Relaxed structures from a DFT study of Ta substituting for Al at the (101)[010] symmetric tilt grain boundary in θ-CuAl2

They can include metastable forms and reference structures, such as a clean host or a free molecule. Learned potentials proposed many of the starting structures, and made any amorphous part.

A periodic cell (Al111Cu56Ta), relaxed in r2SCAN with the first 28 atoms held:
168
Lattice="9.0021 -3.8423 0 6.0014 7.6847 0 0 0 26.5595" pbc="T T T"
Cu 6.043 -1.487 0
Al 4.078 0.1 0
Al 10.079 0.101 0
Al 1.006 0.968 0
Al 7.007 0.969 0
Cu 3.042 2.355 0
Cu 9.043 2.356 0
Al 7.079 3.943 0
Al 13.08 3.943 0
Al 4.006 4.811 0
Al 10.007 4.811 0
Cu 6.042 6.198 0
Al 8.067 -1.391 1.569
Al 5.066 2.451 1.569
Al 11.068 2.452 1.569
Al 8.067 6.294 1.569
Cu 8.968 -3.787 1.955
Cu 5.968 0.055 1.955
Cu 11.969 0.055 1.955
Cu 8.968 3.897 1.955
Cu 8.968 -3.787 24.604
Cu 5.968 0.055 24.604
Cu 11.969 0.055 24.604
Cu 8.968 3.897 24.604
Al 8.067 -1.391 24.991
Al 5.066 2.451 24.991
Al 11.068 2.452 24.991
Al 8.067 6.294 24.991
Al 2.099 1.588 2.367
Al 8.109 1.58 2.368
Al 5.102 5.429 2.363
Al 11.109 5.426 2.367
Al 3.971 0.08 3.492
Al 9.972 0.074 3.523
Al 6.967 3.924 3.491
Al 12.972 3.918 3.514
Cu 9.006 -2.26 3.828
Cu 6.007 1.59 3.807
Cu 12.008 1.588 3.816
Cu 9.008 5.424 3.805
Al 6.968 -0.759 4.178
Al 3.958 3.081 4.172
Al 9.968 3.08 4.175
Al 6.971 6.925 4.173
Al 2.059 1.586 5.375
Al 8.053 1.584 5.35
Al 5.053 5.432 5.365
Al 11.063 5.42 5.37
Cu 3.019 -0.766 5.68
Cu 9.018 -0.776 5.732
Cu 6.009 3.086 5.686
Cu 12.018 3.074 5.717
Al 5.053 0.74 6.012
Al 8.071 4.58 6.036
Al 8.076 -3.117 6.057
Al 11.056 0.737 6.05
Al 6.938 -0.739 7.209
Al 3.98 3.079 7.222
Al 9.98 3.091 7.238
Al 7.003 6.909 7.24
Cu 6.024 4.589 7.55
Cu 3.027 0.738 7.557
Cu 9.005 0.765 7.555
Cu 12.045 4.577 7.596
Al 3.955 -1.603 7.895
Al 6.978 2.25 7.895
Al 12.967 2.21 7.932
Al 9.984 -1.613 7.958
Al 8.083 -3.104 9.142
Al 11.026 0.728 9.147
Al 5.059 0.764 9.07
Al 8.052 4.602 9.102
Cu 5.98 -1.596 9.442
Cu 3.054 2.272 9.434
Cu 9.004 2.278 9.442
Cu 6.02 6.064 9.449
Al 7.94 -0.003 9.732
Al 5.061 3.756 9.74
Al 1.99 -0.023 9.779
Al 11.048 3.754 9.779
Al 3.862 -1.596 10.888
Ta 9.806 -1.512 10.904
Al 12.926 2.234 10.945
Al 6.894 2.27 10.908
Cu 5.945 -0.044 11.291
Cu 9.067 3.747 11.331
Cu 3.106 3.801 11.351
Cu 5.993 7.537 11.359
Al 6.958 -2.461 11.681
Al 9.949 1.336 11.715
Al 3.818 1.361 11.691
Al 6.922 5.168 11.711
Al 7.972 -0.126 13.076
Al 1.884 -0.099 13.189
Cu 8.917 -2.4 13.341
Al 5.041 -1.042 13.26
Al 10.965 -0.969 13.287
Cu 5.944 1.442 13.257
Cu 11.957 1.474 13.334
Al 8.01 2.818 13.276
Al 14.002 2.811 13.329
Al 4.929 3.713 13.315
Al 10.918 3.715 13.299
Cu 8.957 5.316 13.263
Al 3.884 1.325 14.832
Al 6.929 -2.469 14.882
Al 9.898 1.348 14.867
Al 6.923 5.206 14.857
Cu 6.02 -0.064 15.229
Cu 3.019 3.749 15.25
Cu 9.006 3.772 15.236
Cu 6.037 7.614 15.262
Al 3.903 -1.609 15.623
Al 6.879 2.248 15.639
Al 9.893 -1.609 15.689
Al 12.882 2.235 15.677
Al 2.042 -0.114 16.803
Al 8.016 -0.086 16.798
Al 5.026 3.746 16.797
Al 11.019 3.76 16.783
Cu 5.995 -1.595 17.09
Cu 3.001 2.229 17.106
Cu 8.995 2.238 17.095
Cu 5.994 6.082 17.104
Al 8.034 -3.099 17.473
Al 5.032 0.743 17.46
Al 11.034 0.738 17.463
Al 8.034 4.582 17.462
Al 3.95 -1.603 18.651
Al 9.956 -1.599 18.66
Al 6.954 2.242 18.656
Al 12.949 2.241 18.653
Cu 2.993 0.738 18.991
Cu 8.994 0.749 18.988
Cu 5.996 4.587 18.987
Cu 11.994 4.594 18.98
Al 6.946 -0.748 19.329
Al 3.951 3.082 19.326
Al 9.948 3.09 19.323
Al 6.946 6.928 19.339
Al 8.032 -3.093 20.52
Al 5.036 0.739 20.522
Al 11.04 0.741 20.518
Al 8.036 4.583 20.524
Cu 2.989 -0.761 20.869
Cu 8.995 -0.754 20.863
Cu 5.99 3.084 20.865
Cu 11.992 3.086 20.857
Al 2.034 1.588 21.196
Al 8.037 1.591 21.193
Al 5.034 5.431 21.191
Al 11.038 5.433 21.192
Al 6.952 -0.757 22.385
Al 3.952 3.083 22.385
Al 9.954 3.085 22.384
Al 6.951 6.927 22.386
Cu 8.992 -2.253 22.748
Cu 5.993 1.587 22.747
Cu 11.995 1.589 22.745
Cu 8.994 5.431 22.751
Al 3.961 0.08 23.059
Al 9.962 0.081 23.059
Al 6.959 3.921 23.061
Al 12.961 3.922 23.054
Al 2.094 1.589 24.193
Al 8.094 1.588 24.194
Al 5.094 5.43 24.192
Al 11.101 5.429 24.195

A slab (Al111Cu56Ta), relaxed in r2SCAN with the first 28 atoms held:
168
Lattice="9.0021 -3.8423 0 6.0014 7.6847 0 0 0 38.04" pbc="T T F"
Cu 5.957 0.001 16.125
Cu 11.958 0.001 16.125
Cu 8.958 3.843 16.125
Cu 14.96 3.843 16.125
Al 8.061 -1.443 16.526
Al 5.061 2.399 16.526
Al 11.062 2.399 16.526
Al 8.061 6.241 16.526
Cu 6.03 -1.553 18.077
Al 4.078 0.04 18.078
Al 10.079 0.041 18.078
Al 1.004 0.894 18.084
Al 7.005 0.895 18.084
Cu 3.03 2.289 18.077
Cu 9.031 2.29 18.077
Al 7.079 3.883 18.078
Al 13.08 3.883 18.078
Al 4.005 4.737 18.084
Al 10.006 4.737 18.084
Cu 6.03 6.132 18.077
Al 8.042 -1.456 19.645
Al 5.041 2.386 19.645
Al 11.043 2.386 19.645
Al 8.042 6.228 19.645
Cu 5.951 -0.002 20.035
Cu 11.953 -0.001 20.035
Cu 8.952 3.841 20.035
Cu 14.954 3.84 20.035
Al 7.319 -2.093 6.495
Al 4.313 1.745 6.498
Al 10.319 1.747 6.496
Al 7.313 5.587 6.497
Cu 5.97 -0.024 6.761
Cu 11.972 -0.024 6.76
Cu 8.97 3.819 6.762
Cu 14.972 3.818 6.76
Al 3.991 -1.566 7.145
Al 9.995 -1.566 7.141
Al 6.991 2.276 7.146
Al 12.995 2.276 7.143
Al 2.009 -0.076 8.304
Al 8.013 -0.078 8.303
Al 5.01 3.766 8.303
Al 11.013 3.765 8.303
Cu 5.998 -1.618 8.651
Cu 2.996 2.225 8.652
Cu 8.999 2.224 8.651
Cu 5.998 6.067 8.653
Al 8.016 -3.142 9.004
Al 5.015 0.701 9.006
Al 11.018 0.7 9.006
Al 8.016 4.543 9.006
Al 3.955 -1.641 10.179
Al 9.957 -1.641 10.178
Al 6.956 2.2 10.179
Al 12.958 2.201 10.179
Cu 2.979 0.693 10.528
Cu 8.981 0.693 10.527
Cu 5.981 4.536 10.528
Cu 11.982 4.536 10.527
Al 6.945 -0.8 10.854
Al 3.945 3.041 10.853
Al 9.946 3.041 10.854
Al 6.944 6.884 10.855
Al 8.027 -3.154 12.045
Al 5.026 0.689 12.044
Al 11.029 0.688 12.043
Al 8.028 4.53 12.044
Cu 2.982 -0.81 12.396
Cu 8.985 -0.81 12.395
Cu 5.983 3.032 12.396
Cu 11.985 3.032 12.395
Al 2.025 1.539 12.722
Al 8.026 1.539 12.719
Al 5.025 5.382 12.72
Al 11.027 5.382 12.72
Al 6.939 -0.812 13.908
Al 3.939 3.029 13.91
Al 9.941 3.03 13.908
Al 6.939 6.873 13.909
Cu 8.981 -2.308 14.27
Cu 5.982 1.534 14.27
Cu 11.983 1.534 14.269
Cu 8.982 5.376 14.27
Al 3.948 0.023 14.591
Al 9.95 0.022 14.591
Al 6.95 3.864 14.59
Al 12.949 3.865 14.591
Al 2.081 1.533 15.719
Al 8.083 1.533 15.72
Al 5.083 5.375 15.72
Al 11.084 5.375 15.72
Al 2.072 1.535 20.448
Al 5.075 5.377 20.449
Al 8.083 1.53 20.453
Al 11.084 5.373 20.453
Al 3.945 0.024 21.561
Al 9.945 0.02 21.588
Al 6.942 3.874 21.569
Al 12.948 3.864 21.588
Cu 8.977 -2.312 21.904
Cu 5.979 1.538 21.884
Cu 11.979 1.531 21.899
Cu 8.981 5.368 21.886
Al 3.931 3.025 22.25
Al 9.944 3.027 22.249
Al 6.943 6.874 22.25
Al 6.938 -0.813 22.252
Al 2.028 1.529 23.443
Al 8.025 1.536 23.416
Al 5.027 5.381 23.438
Al 11.035 5.366 23.441
Cu 2.99 -0.821 23.752
Cu 8.982 -0.828 23.8
Cu 5.982 3.036 23.762
Cu 11.986 3.021 23.792
Al 8.043 -3.169 24.137
Al 5.025 0.686 24.087
Al 11.02 0.682 24.129
Al 8.04 4.527 24.121
Al 6.902 -0.798 25.287
Al 3.962 3.02 25.289
Al 9.949 3.036 25.317
Al 6.97 6.848 25.305
Cu 2.989 0.678 25.616
Cu 8.955 0.707 25.616
Cu 5.983 4.535 25.626
Cu 12.001 4.524 25.662
Al 3.916 -1.654 25.979
Al 9.941 -1.669 26.017
Al 6.941 2.196 25.976
Al 12.933 2.17 26.011
Al 5.022 0.716 27.143
Al 8.041 -3.134 27.211
Al 10.989 0.68 27.18
Al 8.012 4.543 27.179
Cu 5.938 -1.647 27.495
Cu 3.018 2.216 27.461
Cu 8.974 2.211 27.489
Cu 5.973 6.015 27.501
Al 1.964 -0.101 27.839
Al 7.909 -0.083 27.813
Al 5.034 3.69 27.836
Al 11.017 3.688 27.867
Ta 9.847 -1.57 28.961
Al 6.932 2.207 29.02
Al 9.889 6.023 28.999
Al 12.969 2.181 29.098
Cu 5.865 -0.106 29.359
Cu 8.98 3.686 29.384
Cu 3.025 3.766 29.368
Cu 5.916 7.501 29.396
Al 6.956 -2.417 29.714
Al 3.843 1.439 29.722
Al 9.979 1.39 29.722
Al 6.928 5.213 29.745
Al 1.906 -0.059 30.843
Al 7.948 -0.069 30.818
Al 4.967 3.753 30.938
Al 10.969 3.8 30.923
Cu 5.967 1.443 31.244
Cu 8.936 -2.382 31.318
Cu 11.987 1.48 31.342
Cu 8.967 5.308 31.256
Al 4.605 -0.614 31.517
Al 10.709 -0.631 31.487
Al 7.647 3.205 31.541
Al 13.634 3.271 31.622

A slab (Al111Cu56Ta), relaxed in r2SCAN with the first 28 atoms held:
168
Lattice="9.0021 -3.8423 0 6.0014 7.6847 0 0 0 38.04" pbc="T T F"
Cu 5.957 0.001 16.125
Cu 11.958 0.001 16.125
Cu 8.958 3.843 16.125
Cu 14.96 3.843 16.125
Al 8.061 -1.443 16.526
Al 5.061 2.399 16.526
Al 11.062 2.399 16.526
Al 8.061 6.241 16.526
Cu 6.03 -1.553 18.077
Al 4.078 0.04 18.078
Al 10.079 0.041 18.078
Al 1.004 0.894 18.084
Al 7.005 0.895 18.084
Cu 3.03 2.289 18.077
Cu 9.031 2.29 18.077
Al 7.079 3.883 18.078
Al 13.08 3.883 18.078
Al 4.005 4.737 18.084
Al 10.006 4.737 18.084
Cu 6.03 6.132 18.077
Al 8.042 -1.456 19.645
Al 5.041 2.386 19.645
Al 11.043 2.386 19.645
Al 8.042 6.228 19.645
Cu 5.951 -0.002 20.035
Cu 11.953 -0.001 20.035
Cu 8.952 3.841 20.035
Cu 14.954 3.84 20.035
Al 7.31 -2.1 6.497
Al 4.314 1.748 6.496
Al 10.313 1.745 6.495
Al 7.316 5.59 6.497
Cu 5.968 -0.025 6.761
Cu 11.969 -0.024 6.759
Cu 8.969 3.817 6.76
Cu 14.97 3.818 6.759
Al 3.991 -1.568 7.143
Al 9.991 -1.567 7.141
Al 6.99 2.275 7.144
Al 12.991 2.276 7.142
Al 2.008 -0.077 8.302
Al 8.01 -0.079 8.303
Al 5.008 3.765 8.302
Al 11.011 3.763 8.303
Cu 5.995 -1.619 8.653
Cu 2.995 2.224 8.651
Cu 8.995 2.223 8.651
Cu 5.995 6.066 8.65
Al 8.014 -3.144 9.005
Al 5.013 0.7 9.005
Al 11.014 0.7 9.004
Al 8.014 4.542 9.005
Al 3.953 -1.642 10.179
Al 9.955 -1.643 10.178
Al 6.954 2.2 10.179
Al 12.955 2.199 10.178
Cu 2.978 0.692 10.527
Cu 8.979 0.692 10.527
Cu 5.978 4.534 10.527
Cu 11.98 4.534 10.528
Al 6.943 -0.802 10.854
Al 3.942 3.041 10.854
Al 9.945 3.04 10.853
Al 6.943 6.883 10.852
Al 8.026 -3.156 12.044
Al 5.024 0.688 12.044
Al 11.026 0.688 12.043
Al 8.025 4.53 12.043
Cu 2.98 -0.811 12.395
Cu 8.983 -0.812 12.395
Cu 5.983 3.032 12.395
Cu 11.983 3.032 12.396
Al 2.025 1.54 12.72
Al 8.026 1.539 12.72
Al 5.024 5.38 12.719
Al 11.024 5.38 12.719
Al 6.938 -0.814 13.908
Al 3.939 3.028 13.911
Al 9.939 3.028 13.91
Al 6.937 6.871 13.909
Cu 8.981 -2.309 14.269
Cu 5.982 1.533 14.269
Cu 11.982 1.533 14.269
Cu 8.981 5.376 14.27
Al 3.948 0.023 14.589
Al 9.949 0.021 14.591
Al 6.947 3.864 14.592
Al 12.951 3.863 14.59
Al 2.081 1.533 15.72
Al 8.083 1.533 15.719
Al 5.081 5.376 15.72
Al 11.083 5.375 15.719
Al 2.08 1.533 20.445
Al 8.079 1.533 20.451
Al 5.082 5.374 20.454
Al 11.081 5.376 20.452
Al 3.945 0.031 21.578
Al 9.953 0.028 21.569
Al 6.947 3.869 21.581
Al 12.949 3.869 21.583
Cu 8.989 -2.312 21.89
Cu 5.978 1.534 21.891
Cu 11.987 1.532 21.897
Cu 8.984 5.381 21.901
Al 6.941 -0.816 22.247
Al 3.942 3.031 22.249
Al 9.951 3.035 22.248
Al 6.946 6.877 22.253
Al 2.042 1.538 23.449
Al 8.03 1.531 23.414
Al 11.041 5.37 23.442
Al 5.027 5.38 23.45
Cu 2.989 -0.808 23.785
Cu 8.995 -0.819 23.761
Cu 5.979 3.031 23.78
Cu 11.99 3.021 23.784
Al 8.037 -3.159 24.115
Al 5.043 0.681 24.129
Al 11.05 0.673 24.119
Al 8.013 4.54 24.122
Al 6.959 -0.822 25.298
Al 3.939 3.02 25.347
Al 9.94 3.047 25.291
Al 6.945 6.872 25.336
Cu 9.011 0.701 25.601
Cu 5.947 4.546 25.649
Cu 2.997 0.679 25.661
Cu 12.004 4.511 25.652
Al 3.982 -1.653 25.991
Al 9.978 -1.646 25.987
Al 6.946 2.197 25.954
Al 12.855 2.124 26.052
Al 8.009 4.579 27.13
Al 8.051 -3.162 27.184
Al 5.07 0.666 27.19
Al 10.898 0.65 27.397
Cu 6.044 -1.681 27.533
Cu 8.965 2.236 27.455
Cu 5.95 6.024 27.533
Cu 3.003 2.149 27.556
Al 8.073 -0.139 27.759
Al 2.018 -0.167 27.884
Al 4.986 3.681 27.878
Al 11.019 3.67 27.863
Al 9.884 -1.658 29.042
Al 4.021 -1.593 29.033
Al 6.965 2.261 28.978
Al 12.87 2.099 29.056
Cu 8.981 3.785 29.292
Cu 6.182 -0.146 29.391
Cu 5.958 7.507 29.419
Cu 2.961 3.608 29.496
Al 6.813 -2.64 29.835
Al 4.161 1.412 29.756
Al 7.03 5.29 29.772
Ta 9.405 1.064 29.914
Al 2.097 0.006 30.893
Al 10.83 3.449 30.904
Al 5.088 3.76 30.946
Cu 11.87 1.265 31.333
Cu 6.27 1.456 31.263
Cu 9.127 5.372 31.256
Cu 8.93 -2.658 31.39
Al 7.754 -0.525 31.441
Al 4.911 -0.682 31.549
Al 7.923 3.222 31.503
Al 10.546 -0.857 31.593
Al 13.637 2.931 31.57

A slab (Al111Cu56Ta), relaxed in r2SCAN with the first 28 atoms held:
168
Lattice="9.0021 -3.8423 0 6.0014 7.6847 0 0 0 38.04" pbc="T T F"
Cu 5.957 0.001 16.125
Cu 11.958 0.001 16.125
Cu 8.958 3.843 16.125
Cu 14.96 3.843 16.125
Al 8.061 -1.443 16.526
Al 5.061 2.399 16.526
Al 11.062 2.399 16.526
Al 8.061 6.241 16.526
Cu 6.03 -1.553 18.077
Al 4.078 0.04 18.078
Al 10.079 0.041 18.078
Al 1.004 0.894 18.084
Al 7.005 0.895 18.084
Cu 3.03 2.289 18.077
Cu 9.031 2.29 18.077
Al 7.079 3.883 18.078
Al 13.08 3.883 18.078
Al 4.005 4.737 18.084
Al 10.006 4.737 18.084
Cu 6.03 6.132 18.077
Al 8.042 -1.456 19.645
Al 5.041 2.386 19.645
Al 11.043 2.386 19.645
Al 8.042 6.228 19.645
Cu 5.951 -0.002 20.035
Cu 11.953 -0.001 20.035
Cu 8.952 3.841 20.035
Cu 14.954 3.84 20.035
Al 7.348 -1.879 6.441
Al 3.379 1.185 6.491
Al 9.786 1.248 6.516
Al 6.952 5.245 6.539
Cu 5.648 0.057 6.704
Cu 8.91 3.727 6.723
Cu 6.023 7.642 6.704
Cu 2.995 3.807 6.803
Al 6.854 2.309 6.998
Al 13.076 2.193 7.08
Al 9.82 6.041 7.108
Ta 9.866 -1.453 7.433
Al 11.039 3.682 8.148
Al 7.751 0.071 8.247
Al 1.932 -0.075 8.427
Al 5.032 3.765 8.357
Cu 5.901 -1.626 8.555
Cu 8.955 2.273 8.662
Cu 6.005 6.097 8.722
Cu 3.072 2.258 8.781
Al 8.019 -3.109 8.895
Al 5.011 0.744 9.002
Al 11.043 0.726 9.02
Al 8.002 4.576 9.018
Al 12.968 2.213 10.14
Al 9.959 -1.693 10.223
Al 3.929 -1.625 10.169
Al 6.944 2.216 10.177
Cu 11.997 4.559 10.443
Cu 8.953 0.674 10.484
Cu 3.011 0.696 10.606
Cu 6.007 4.554 10.579
Al 6.892 -0.782 10.83
Al 9.982 3.038 10.796
Al 3.988 3.046 10.924
Al 6.973 6.872 10.93
Al 8.018 -3.137 12.022
Al 11.01 0.697 12.02
Al 5.049 0.683 12.088
Al 8.073 4.511 12.05
Cu 11.995 3.039 12.348
Cu 3.009 -0.826 12.436
Cu 8.976 -0.809 12.372
Cu 6.007 3.027 12.415
Al 8.033 1.532 12.724
Al 5.024 5.392 12.72
Al 11.041 5.363 12.695
Al 2.029 1.536 12.755
Al 6.94 -0.808 13.904
Al 3.946 3.03 13.92
Al 9.956 3.027 13.896
Al 6.954 6.87 13.924
Cu 8.976 -2.305 14.264
Cu 5.99 1.541 14.29
Cu 11.985 1.537 14.253
Cu 8.996 5.361 14.283
Al 3.959 0.016 14.613
Al 9.956 0.023 14.565
Al 6.955 3.871 14.601
Al 12.949 3.866 14.567
Al 2.08 1.535 15.72
Al 8.094 1.528 15.718
Al 5.076 5.38 15.715
Al 11.096 5.366 15.723
Al 2.078 1.536 20.449
Al 8.08 1.534 20.449
Al 11.079 5.376 20.448
Al 5.08 5.376 20.451
Al 3.946 0.031 21.573
Al 9.947 0.031 21.577
Al 6.947 3.871 21.574
Al 12.946 3.874 21.577
Cu 8.982 -2.308 21.894
Cu 5.984 1.534 21.893
Cu 11.984 1.534 21.895
Cu 8.982 5.377 21.893
Al 6.944 -0.811 22.249
Al 3.943 3.029 22.247
Al 9.946 3.032 22.247
Al 6.943 6.875 22.25
Al 2.037 1.535 23.433
Al 8.039 1.535 23.434
Al 5.035 5.375 23.433
Al 11.039 5.376 23.432
Cu 2.989 -0.812 23.774
Cu 8.991 -0.812 23.776
Cu 5.99 3.029 23.775
Cu 11.991 3.03 23.776
Al 8.037 -3.154 24.122
Al 5.037 0.687 24.12
Al 11.039 0.688 24.125
Al 8.039 4.529 24.122
Al 6.953 -0.806 25.311
Al 3.951 3.036 25.311
Al 9.954 3.036 25.313
Al 6.953 6.878 25.31
Cu 2.99 0.692 25.638
Cu 8.992 0.693 25.64
Cu 5.991 4.534 25.638
Cu 11.992 4.535 25.639
Al 3.954 -1.651 25.986
Al 9.957 -1.65 25.986
Al 6.957 2.191 25.986
Al 12.956 2.192 25.986
Al 8.043 -3.144 27.166
Al 5.043 0.699 27.166
Al 11.044 0.699 27.167
Al 8.043 4.54 27.167
Cu 6.005 -1.653 27.507
Cu 3.004 2.19 27.507
Cu 9.006 2.19 27.509
Cu 6.005 6.032 27.506
Al 2.036 -0.152 27.849
Al 8.038 -0.152 27.849
Al 5.036 3.691 27.849
Al 11.038 3.69 27.85
Al 3.976 -1.652 29.032
Al 9.979 -1.651 29.033
Al 6.977 2.191 29.033
Al 12.979 2.191 29.033
Cu 5.993 -0.122 29.372
Cu 2.991 3.721 29.372
Cu 8.992 3.72 29.374
Cu 5.992 7.563 29.37
Al 6.976 -2.427 29.732
Al 3.974 1.415 29.732
Al 9.976 1.416 29.733
Al 6.974 5.258 29.732
Al 1.995 -0.078 30.885
Al 7.997 -0.077 30.886
Al 4.995 3.765 30.885
Al 10.999 3.767 30.886
Cu 9.021 -2.376 31.267
Cu 6.019 1.466 31.267
Cu 12.021 1.468 31.268
Cu 9.02 5.309 31.267
Al 4.677 -0.603 31.531
Al 10.675 -0.597 31.532
Al 7.671 3.245 31.533
Al 13.679 3.242 31.532
